Relaxed point defects in BeGeN2 (Pna21)

Each is one defect in a periodic cell, named by the atoms that it adds and removes. Nearby atoms may have rearranged, and its site needn't be the most stable one. Unless it was free, the lattice is the bulk crystal's, which may come from another functional.

One interstitial Co atom (Be32CoGe32N64, charge +3), loosely relaxed in HSE06:
129
Lattice="0 5.9063 -9.6753 0 -5.9063 -9.6753 -10.2882 5.9063 0" pbc="T T T"
N -2.203 2.28 -17.578
N -9.929 6.601 -17.58
N -4.678 3.754 -17.449
Be -0.426 -0.739 -16.916
Ge -3.037 0.745 -16.917
Ge -5.607 2.22 -16.904
Be -8.17 3.612 -16.903
N -0.364 -0.68 -15.167
N -8.085 3.649 -15.179
N -2.942 3.647 -15.157
N -5.513 5.229 -15.155
N -0.464 2.162 -15.057
N -3.035 0.794 -15.046
N -5.607 2.173 -15.035
N -8.172 6.697 -15.044
Ge -2.093 -0.731 -14.514
Be -4.724 0.746 -14.505
Be -7.296 2.22 -14.509
Be -2.158 2.223 -14.509
Ge -9.823 3.694 -14.507
Ge -4.665 3.694 -14.496
Ge -7.241 5.168 -14.496
Be -9.886 6.646 -14.495
N -2.195 2.285 -12.753
N -7.341 8.163 -12.751
N -4.762 0.681 -12.722
N -7.336 2.28 -12.727
N -9.914 6.589 -12.745
N -4.768 6.596 -12.729
N -9.831 9.648 -12.654
N -2.095 -0.797 -12.644
N -9.817 3.744 -12.64
N -4.676 3.749 -12.615
N -7.247 5.116 -12.635
N -2.104 5.126 -12.63
Ge -0.465 -3.682 -12.091
Be -2.979 -2.211 -12.078
Be -5.561 -0.72 -12.103
Be -0.407 -0.74 -12.097
Ge -8.164 0.738 -12.12
Ge -3.001 0.737 -12.141
Ge -5.598 2.221 -12.124
Ge -0.467 2.215 -12.106
Be -8.142 3.714 -12.108
Be -2.976 3.702 -12.084
Be -5.556 5.175 -12.08
Ge -8.186 6.636 -12.093
N -8.2 9.372 -10.39
N -2.952 -2.259 -10.316
N -5.576 -0.654 -10.254
N -0.37 -0.684 -10.33
N -2.953 0.788 -10.261
N -2.941 3.645 -10.315
N -8.124 3.692 -10.343
N -5.522 5.224 -10.312
N -0.363 5.223 -10.314
N -0.451 -3.748 -10.213
N -8.083 0.746 -10.186
N -0.495 2.135 -10.229
N -5.575 2.161 -10.196
N -8.188 6.68 -10.218
N -3.041 6.707 -10.209
N -5.626 8.095 -10.207
Ge -7.389 -0.995 -9.798
Be -4.466 0.801 -9.78
Be -2.162 -3.695 -9.659
Ge -2.081 -0.749 -9.674
Be -2.138 2.225 -9.678
Be -7.419 2.4 -9.735
Ge -9.851 3.701 -9.669
Ge -7.249 5.195 -9.661
Ge -2.108 5.192 -9.663
Be -9.88 6.639 -9.669
Be -4.727 6.66 -9.656
Be -7.314 8.049 -9.661
Ge -9.909 9.553 -9.665
Ge -4.662 -2.231 -9.631
Be -9.907 0.739 -9.638
Ge -4.65 3.737 -9.638
Co -6.35 0.79 -9.05
N -7.24 2.162 -7.957
N -7.182 -0.673 -7.917
N -4.79 0.745 -7.898
N -2.195 2.282 -7.908
N -9.914 6.594 -7.903
N -4.771 6.607 -7.896
N -7.341 8.18 -7.902
N -2.111 -0.786 -7.805
N -9.809 3.739 -7.799
N -4.66 3.79 -7.775
N -7.25 5.118 -7.789
N -2.101 5.128 -7.792
N -9.813 9.649 -7.8
Ge -0.484 -3.675 -7.242
Be -2.979 -2.212 -7.233
Be -5.506 -0.767 -7.194
Be -0.407 -0.726 -7.238
Ge -8.248 0.724 -7.202
Ge -2.99 0.745 -7.247
Ge -0.463 2.213 -7.232
Be -2.962 3.716 -7.229
Be -8.173 3.781 -7.228
Be -5.55 5.203 -7.227
Ge -8.189 6.646 -7.237
Ge -5.547 2.321 -7.128
N -0.373 -0.675 -5.486
N -8.089 3.634 -5.506
N -2.944 3.643 -5.474
N -5.514 5.23 -5.467
N -3.047 0.795 -5.39
N -0.461 2.165 -5.369
N -8.174 6.697 -5.365
N -5.598 2.193 -5.313
Ge -2.104 -0.73 -4.825
Be -4.724 0.742 -4.804
Be -7.305 2.22 -4.813
Be -2.158 2.225 -4.821
Ge -9.834 3.691 -4.845
Ge -4.654 3.728 -4.777
Ge -7.246 5.167 -4.833
Be -9.871 6.646 -4.824
N -2.197 2.273 -3.06
N -9.902 6.591 -3.041
N -4.682 3.765 -2.911
N -7.253 5.1 -2.946
Be -8.17 3.643 -2.48
Be -0.412 -0.74 -2.415
Ge -3.035 0.742 -2.406
Ge -5.612 2.22 -2.409

One interstitial Co atom (Be32CoGe32N64, charge +2, atomic moments summing to 1 μB), relaxed in HSE06:
129
Lattice="0 5.9063 -9.6753 0 -5.9063 -9.6753 -10.2882 5.9063 0" pbc="T T T"
N -2.202 2.279 -17.577
N -7.215 5.195 -17.563
N -9.928 6.601 -17.588
N -4.672 3.755 -17.453
Be -0.421 -0.735 -16.923
Ge -3.035 0.744 -16.918
Ge -5.605 2.224 -16.911
Be -8.135 3.665 -16.925
N -0.364 -0.679 -15.168
N -2.941 3.646 -15.153
N -8.08 3.65 -15.179
N -5.508 5.23 -15.151
N -0.462 2.161 -15.059
N -3.034 0.793 -15.047
N -5.605 2.172 -15.041
N -8.174 6.696 -15.041
Ge -2.094 -0.731 -14.513
Be -4.725 0.745 -14.504
Be -7.296 2.221 -14.511
Be -2.157 2.221 -14.509
Ge -9.816 3.696 -14.511
Ge -4.666 3.692 -14.495
Ge -7.239 5.17 -14.498
Be -9.882 6.646 -14.497
N -4.766 0.682 -12.725
N -7.343 2.275 -12.735
N -2.198 2.28 -12.75
N -9.915 6.589 -12.743
N -4.769 6.594 -12.726
N -7.342 8.165 -12.749
N -9.833 9.648 -12.655
N -2.099 -0.794 -12.641
N -9.82 3.745 -12.642
N -4.681 3.743 -12.617
N -7.248 5.115 -12.634
N -2.111 5.118 -12.623
Ge -0.473 -3.68 -12.094
Be -2.985 -2.207 -12.073
Be -5.567 -0.719 -12.09
Be -0.409 -0.74 -12.095
Ge -8.202 0.738 -12.136
Ge -3.011 0.736 -12.127
Ge -5.607 2.216 -12.111
Ge -0.468 2.216 -12.104
Be -8.143 3.709 -12.108
Be -2.983 3.697 -12.078
Be -5.557 5.172 -12.078
Ge -8.185 6.636 -12.092
N -8.188 9.402 -10.384
N -2.961 -2.253 -10.312
N -5.578 -0.653 -10.267
N -0.371 -0.683 -10.329
N -2.956 0.788 -10.25
N -2.946 3.639 -10.311
N -8.127 3.682 -10.344
N -5.523 5.224 -10.313
N -0.383 5.216 -10.323
N -0.474 -3.74 -10.219
N -8.207 0.76 -10.247
N -0.489 2.138 -10.228
N -5.577 2.166 -10.204
N -8.185 6.682 -10.218
N -3.047 6.706 -10.208
N -5.625 8.091 -10.207
Ge -7.411 -0.924 -9.805
Be -7.455 2.341 -9.754
Be -2.17 -3.688 -9.662
Ge -2.082 -0.748 -9.662
Be -9.908 0.738 -9.672
Be -4.468 0.794 -9.721
Be -2.136 2.223 -9.668
Ge -9.853 3.697 -9.671
Ge -7.25 5.186 -9.662
Ge -2.117 5.186 -9.665
Be -9.876 6.639 -9.668
Be -4.732 6.66 -9.657
Be -7.312 8.066 -9.663
Ge -9.901 9.562 -9.669
Ge -4.681 -2.215 -9.64
Ge -4.662 3.725 -9.643
Co -6.339 0.802 -9.019
N -7.266 2.201 -7.922
N -2.171 2.286 -7.9
N -9.904 6.595 -7.903
N -4.769 6.605 -7.896
N -7.337 8.182 -7.904
N -2.084 -0.791 -7.793
N -4.688 0.731 -7.846
N -9.802 3.735 -7.801
N -4.657 3.78 -7.778
N -7.245 5.115 -7.792
N -2.101 5.128 -7.793
N -9.805 9.658 -7.805
Ge -0.478 -3.678 -7.249
Be -2.974 -2.208 -7.235
Be -5.488 -0.75 -7.202
Be -0.397 -0.735 -7.243
Ge -8.241 0.727 -7.207
Ge -2.955 0.747 -7.213
Ge -0.443 2.224 -7.239
Be -8.138 3.732 -7.245
Be -2.958 3.71 -7.232
Be -5.548 5.193 -7.232
Ge -8.179 6.645 -7.243
Ge -5.532 2.289 -7.144
N -0.369 -0.681 -5.489
N -8.084 3.631 -5.501
N -2.942 3.642 -5.473
N -5.513 5.229 -5.47
N -3.019 0.795 -5.355
N -0.456 2.171 -5.374
N -8.173 6.698 -5.372
N -5.593 2.186 -5.316
Ge -2.095 -0.736 -4.815
Be -4.714 0.741 -4.802
Be -7.3 2.218 -4.816
Be -2.151 2.224 -4.813
Ge -9.826 3.688 -4.847
Ge -4.657 3.722 -4.784
Ge -7.247 5.167 -4.836
Be -9.879 6.648 -4.834
N -2.206 2.279 -3.056
N -9.933 6.592 -3.074
N -7.263 5.107 -2.952
N -4.687 3.764 -2.917
Be -8.167 3.651 -2.472
Be -0.423 -0.741 -2.417
Ge -3.036 0.742 -2.404
Ge -5.612 2.221 -2.407

One interstitial Co atom (Be32CoGe32N64, charge +1, atomic moments summing to 2 μB), relaxed in HSE06:
129
Lattice="0 5.9063 -9.6753 0 -5.9063 -9.6753 -10.2882 5.9063 0" pbc="T T T"
N -2.203 2.272 -17.575
N -9.93 6.593 -17.577
N -4.677 3.742 -17.46
N -7.275 5.093 -17.48
Be -0.422 -0.741 -16.919
Ge -3.039 0.739 -16.92
Ge -5.613 2.217 -16.914
Be -8.139 3.674 -16.91
N -0.37 -0.686 -15.16
N -8.092 3.632 -15.155
N -2.941 3.641 -15.157
N -0.465 2.16 -15.052
N -5.517 5.223 -15.149
N -3.036 0.789 -15.048
N -5.609 2.166 -15.043
N -8.181 6.69 -15.034
Ge -2.101 -0.737 -14.512
Be -4.73 0.739 -14.504
Be -7.305 2.213 -14.501
Be -2.158 2.217 -14.507
Ge -9.824 3.687 -14.503
Ge -4.67 3.69 -14.504
Ge -7.249 5.162 -14.499
Be -9.881 6.642 -14.494
N -4.767 0.679 -12.733
N -7.344 2.27 -12.733
N -2.197 2.275 -12.747
N -9.917 6.586 -12.737
N -4.768 6.591 -12.731
N -7.342 8.163 -12.741
N -2.102 -0.798 -12.641
N -9.826 3.741 -12.634
N -4.673 3.751 -12.635
N -7.25 5.113 -12.631
N -2.106 5.117 -12.624
N -9.833 9.645 -12.64
Ge -0.468 -3.689 -12.084
Be -2.982 -2.216 -12.077
Be -5.557 -0.742 -12.086
Be -0.413 -0.743 -12.088
Ge -8.188 0.733 -12.103
Ge -3.019 0.733 -12.123
Ge -5.601 2.227 -12.116
Ge -0.468 2.213 -12.093
Be -8.141 3.703 -12.1
Be -2.981 3.696 -12.082
Be -5.557 5.17 -12.082
Ge -8.185 6.633 -12.087
N -8.166 9.426 -10.366
N -2.944 -2.27 -10.313
N -5.533 -0.711 -10.312
N -0.376 -0.684 -10.323
N -2.936 3.643 -10.316
N -8.128 3.685 -10.34
N -5.522 5.23 -10.316
N -0.377 5.215 -10.317
N -0.467 -3.745 -10.21
N -8.203 0.76 -10.222
N -2.975 0.784 -10.247
N -0.485 2.141 -10.22
N -5.567 2.204 -10.247
N -8.189 6.682 -10.214
N -3.041 6.7 -10.208
N -5.619 8.068 -10.208
Be -4.533 0.743 -9.762
Be -2.16 -3.695 -9.661
Ge -4.671 -2.236 -9.654
Ge -7.354 -0.914 -9.746
Ge -2.092 -0.749 -9.662
Be -9.891 0.733 -9.66
Be -2.146 2.218 -9.667
Be -7.43 2.349 -9.732
Ge -9.851 3.697 -9.66
Ge -4.66 3.719 -9.661
Ge -7.248 5.185 -9.656
Ge -2.109 5.181 -9.663
Be -9.879 6.638 -9.663
Be -4.732 6.65 -9.659
Be -7.313 8.069 -9.66
Ge -9.881 9.566 -9.661
Co -6.365 0.828 -8.972
N -7.353 2.293 -7.852
N -2.185 2.276 -7.899
N -9.913 6.59 -7.898
N -4.771 6.597 -7.896
N -7.345 8.17 -7.9
N -2.097 -0.792 -7.792
N -4.709 0.707 -7.835
N -9.825 3.744 -7.791
N -4.667 3.769 -7.788
N -7.251 5.118 -7.787
N -2.106 5.121 -7.791
N -9.825 9.647 -7.796
Ge -0.476 -3.684 -7.244
Be -2.981 -2.213 -7.239
Be -5.524 -0.764 -7.209
Be -0.41 -0.739 -7.24
Ge -8.226 0.723 -7.214
Ge -2.986 0.743 -7.22
Ge -0.458 2.216 -7.238
Ge -5.576 2.281 -7.171
Be -8.142 3.713 -7.228
Be -2.972 3.7 -7.239
Be -5.555 5.184 -7.236
Ge -8.185 6.64 -7.239
N -0.374 -0.683 -5.481
N -8.094 3.638 -5.474
N -2.945 3.635 -5.478
N -5.519 5.223 -5.472
N -3.026 0.791 -5.357
N -0.464 2.162 -5.37
N -8.18 6.694 -5.368
N -5.603 2.177 -5.33
Ge -2.101 -0.738 -4.817
Be -4.723 0.738 -4.812
Be -7.308 2.215 -4.815
Be -2.155 2.216 -4.814
Ge -9.83 3.688 -4.833
Ge -4.666 3.706 -4.8
Ge -7.252 5.168 -4.823
Be -9.878 6.644 -4.824
N -2.199 2.27 -3.055
N -9.921 6.588 -3.062
N -4.678 3.746 -2.935
N -7.257 5.104 -2.946
Be -8.157 3.658 -2.45
Be -0.417 -0.742 -2.408
Ge -3.037 0.737 -2.405
Ge -5.611 2.215 -2.407

One interstitial Co atom (Be32CoGe32N64, atomic moments summing to 1 μB), loosely relaxed in HSE06:
129
Lattice="0 5.9063 -9.6753 0 -5.9063 -9.6753 -10.2882 5.9063 0" pbc="T T T"
N -2.199 2.257 -17.578
N -9.947 6.583 -17.585
N -4.667 3.635 -17.459
N -7.265 5.117 -17.498
Be -0.422 -0.739 -16.929
Ge -3.041 0.731 -16.925
Ge -5.625 2.174 -16.911
Be -8.127 3.692 -16.928
N -0.363 -0.679 -15.167
N -8.084 3.645 -15.165
N -2.946 3.637 -15.155
N -5.496 5.22 -15.163
N -3.036 0.789 -15.051
N -0.462 2.165 -15.058
N -5.616 2.158 -15.039
N -8.173 6.707 -15.043
Ge -2.091 -0.733 -14.517
Be -4.735 0.748 -14.493
Be -7.302 2.22 -14.5
Be -2.155 2.22 -14.511
Ge -9.818 3.691 -14.514
Ge -4.675 3.679 -14.496
Ge -7.235 5.176 -14.521
Be -9.875 6.65 -14.5
N -2.193 2.279 -12.756
N -2.098 -0.8 -12.651
N -4.766 0.681 -12.732
N -7.343 2.269 -12.736
N -9.916 6.592 -12.742
N -4.773 6.589 -12.735
N -7.352 8.176 -12.725
N -9.826 3.743 -12.645
N -4.687 3.732 -12.621
N -7.25 5.12 -12.648
N -2.119 5.115 -12.631
N -9.834 9.652 -12.635
Ge -0.472 -3.684 -12.091
Be -2.98 -2.212 -12.064
Be -5.566 -0.752 -12.091
Be -0.414 -0.74 -12.089
Ge -8.202 0.735 -12.116
Ge -3.013 0.733 -12.128
Ge -5.613 2.205 -12.069
Ge -0.468 2.219 -12.09
Be -8.138 3.703 -12.102
Be -2.994 3.69 -12.08
Be -5.562 5.161 -12.079
Ge -8.185 6.636 -12.086
N -5.546 -0.743 -10.372
N -8.119 3.666 -10.354
N -2.949 -2.269 -10.307
N -0.375 -0.684 -10.331
N -8.224 0.778 -10.251
N -2.967 0.783 -10.279
N -2.958 3.632 -10.312
N -5.526 5.207 -10.314
N -0.391 5.217 -10.325
N -8.12 9.512 -10.341
N -0.474 -3.739 -10.219
N -5.607 2.151 -10.184
N -0.47 2.161 -10.22
N -8.186 6.692 -10.216
N -3.045 6.692 -10.21
N -5.616 8.053 -10.212
Be -4.555 0.575 -9.75
Be -2.165 -3.694 -9.663
Ge -7.296 -0.775 -9.727
Be -9.899 0.735 -9.676
Be -2.155 2.212 -9.674
Be -7.415 2.264 -9.715
Ge -9.84 3.697 -9.668
Ge -7.257 5.173 -9.664
Ge -2.118 5.166 -9.664
Be -9.881 6.643 -9.67
Be -4.739 6.635 -9.664
Be -7.309 8.106 -9.668
Ge -9.843 9.59 -9.67
Ge -4.682 -2.238 -9.65
Ge -2.095 -0.744 -9.648
Ge -4.685 3.68 -9.642
Co -6.152 0.99 -8.424
N -4.497 0.257 -8.1
N -2.199 2.275 -7.906
N -7.519 2.36 -7.931
N -9.919 6.597 -7.906
N -4.772 6.576 -7.9
N -7.349 8.176 -7.903
N -2.033 -0.818 -7.78
N -9.851 3.762 -7.798
N -4.661 3.828 -7.766
N -7.263 5.131 -7.79
N -2.108 5.114 -7.793
N -9.823 9.652 -7.799
Ge -0.474 -3.681 -7.255
Ge -2.998 0.709 -7.258
Ge -0.47 2.222 -7.254
Be -2.97 -2.229 -7.248
Be -5.426 -0.842 -7.238
Be -0.412 -0.742 -7.248
Ge -8.237 0.754 -7.23
Be -8.193 3.729 -7.246
Be -2.981 3.699 -7.235
Be -5.553 5.21 -7.237
Ge -8.197 6.653 -7.25
Ge -5.688 2.453 -7.082
N -0.379 -0.677 -5.478
N -8.106 3.649 -5.479
N -2.945 3.643 -5.474
N -5.522 5.235 -5.468
N -3.035 0.798 -5.377
N -0.467 2.171 -5.382
N -8.187 6.706 -5.377
N -5.613 2.23 -5.268
Ge -2.113 -0.732 -4.829
Be -4.718 0.746 -4.826
Be -7.324 2.234 -4.788
Be -2.16 2.217 -4.825
Ge -9.837 3.697 -4.829
Ge -4.652 3.74 -4.768
Ge -7.262 5.179 -4.834
Be -9.887 6.651 -4.833
N -2.205 2.27 -3.059
N -9.934 6.593 -3.078
N -7.265 5.114 -2.967
N -4.67 3.75 -2.92
Be -0.428 -0.739 -2.412
Ge -3.042 0.736 -2.407
Ge -5.614 2.216 -2.404
Be -8.149 3.684 -2.421

One interstitial Co atom (Be32CoGe32N64, charge -1), loosely relaxed in HSE06:
129
Lattice="0 5.9063 -9.6753 0 -5.9063 -9.6753 -10.2882 5.9063 0" pbc="T T T"
N -2.174 2.252 -17.586
N -9.892 6.573 -17.581
N -4.651 3.619 -17.468
N -7.248 4.963 -17.53
Be -8.135 3.661 -16.954
Be -0.399 -0.739 -16.938
Ge -3.031 0.735 -16.94
Ge -5.631 2.175 -16.93
N -0.361 -0.681 -15.171
N -8.091 3.633 -15.173
N -2.944 3.636 -15.168
N -5.506 5.215 -15.168
N -3.032 0.792 -15.065
N -5.618 2.158 -15.056
N -0.46 2.162 -15.066
N -8.194 6.698 -15.014
Ge -2.089 -0.728 -14.522
Be -4.733 0.753 -14.509
Be -7.307 2.216 -14.513
Be -2.151 2.221 -14.522
Ge -9.823 3.684 -14.525
Ge -4.676 3.682 -14.515
Ge -7.241 5.167 -14.526
Be -9.872 6.646 -14.498
N -4.764 0.684 -12.758
N -7.342 2.266 -12.758
N -2.194 2.276 -12.763
N -2.099 -0.794 -12.655
N -9.829 3.74 -12.654
N -7.249 5.114 -12.652
N -9.92 6.59 -12.741
N -4.775 6.594 -12.746
N -7.351 8.176 -12.731
N -4.68 3.74 -12.646
N -2.117 5.118 -12.645
N -9.837 9.651 -12.645
Ge -0.468 -3.689 -12.095
Be -2.977 -2.211 -12.069
Be -5.56 -0.75 -12.102
Be -0.415 -0.741 -12.091
Ge -8.193 0.733 -12.118
Ge -3.024 0.734 -12.122
Ge -5.609 2.214 -12.094
Ge -0.47 2.218 -12.093
Be -8.134 3.697 -12.109
Be -2.993 3.691 -12.094
Be -5.561 5.162 -12.091
Ge -8.184 6.634 -12.096
N -5.534 -0.746 -10.404
N -8.108 3.658 -10.37
N -8.112 9.521 -10.359
N -2.943 -2.272 -10.314
N -0.38 -0.691 -10.336
N -8.214 0.778 -10.263
N -2.997 0.786 -10.273
N -2.956 3.635 -10.328
N -5.523 5.207 -10.327
N -0.383 5.217 -10.333
N -0.464 -3.745 -10.223
N -5.6 2.143 -10.227
N -0.473 2.161 -10.225
N -8.188 6.687 -10.227
N -3.038 6.692 -10.221
N -5.611 8.055 -10.222
Be -2.154 -3.693 -9.67
Ge -4.681 -2.225 -9.659
Ge -7.262 -0.757 -9.715
Ge -2.107 -0.738 -9.656
Be -4.649 0.622 -9.737
Be -9.866 0.731 -9.679
Be -7.348 2.241 -9.696
Be -2.167 2.21 -9.681
Ge -9.825 3.691 -9.676
Ge -4.688 3.669 -9.657
Ge -7.255 5.165 -9.675
Ge -2.111 5.164 -9.675
Be -9.884 6.638 -9.681
Be -4.737 6.636 -9.676
Be -7.311 8.111 -9.682
Ge -9.828 9.59 -9.68
Co -6.279 0.913 -8.159
N -4.568 0.248 -8.108
N -7.477 2.425 -7.966
N -2.223 2.266 -7.915
N -9.931 6.59 -7.917
N -4.763 6.587 -7.915
N -7.357 8.145 -7.918
N -2.053 -0.809 -7.79
N -9.853 3.767 -7.807
N -4.627 3.881 -7.788
N -7.259 5.139 -7.8
N -2.086 5.122 -7.804
N -9.838 9.633 -7.809
Ge -0.442 -3.697 -7.266
Be -2.966 -2.234 -7.262
Be -0.427 -0.743 -7.261
Ge -3.061 0.702 -7.28
Ge -0.493 2.21 -7.269
Be -8.18 3.723 -7.257
Be -2.974 3.712 -7.251
Be -5.545 5.228 -7.256
Ge -8.207 6.641 -7.261
Be -5.493 -0.879 -7.249
Ge -8.167 0.734 -7.206
Ge -5.661 2.506 -7.113
N -0.386 -0.678 -5.489
N -8.109 3.648 -5.486
N -2.941 3.651 -5.483
N -5.519 5.245 -5.482
N -3.048 0.8 -5.391
N -0.476 2.165 -5.394
N -8.194 6.7 -5.389
N -5.611 2.262 -5.27
Ge -2.121 -0.727 -4.846
Be -4.735 0.76 -4.848
Be -7.316 2.235 -4.798
Be -2.166 2.216 -4.839
Ge -9.839 3.696 -4.839
Ge -4.649 3.75 -4.773
Ge -7.259 5.177 -4.848
Be -9.89 6.647 -4.842
N -2.202 2.27 -3.068
N -9.929 6.591 -3.089
N -7.261 5.112 -2.984
N -4.659 3.755 -2.925
Be -0.424 -0.738 -2.421
Ge -3.044 0.736 -2.418
Ge -5.611 2.224 -2.414
Be -8.144 3.687 -2.423
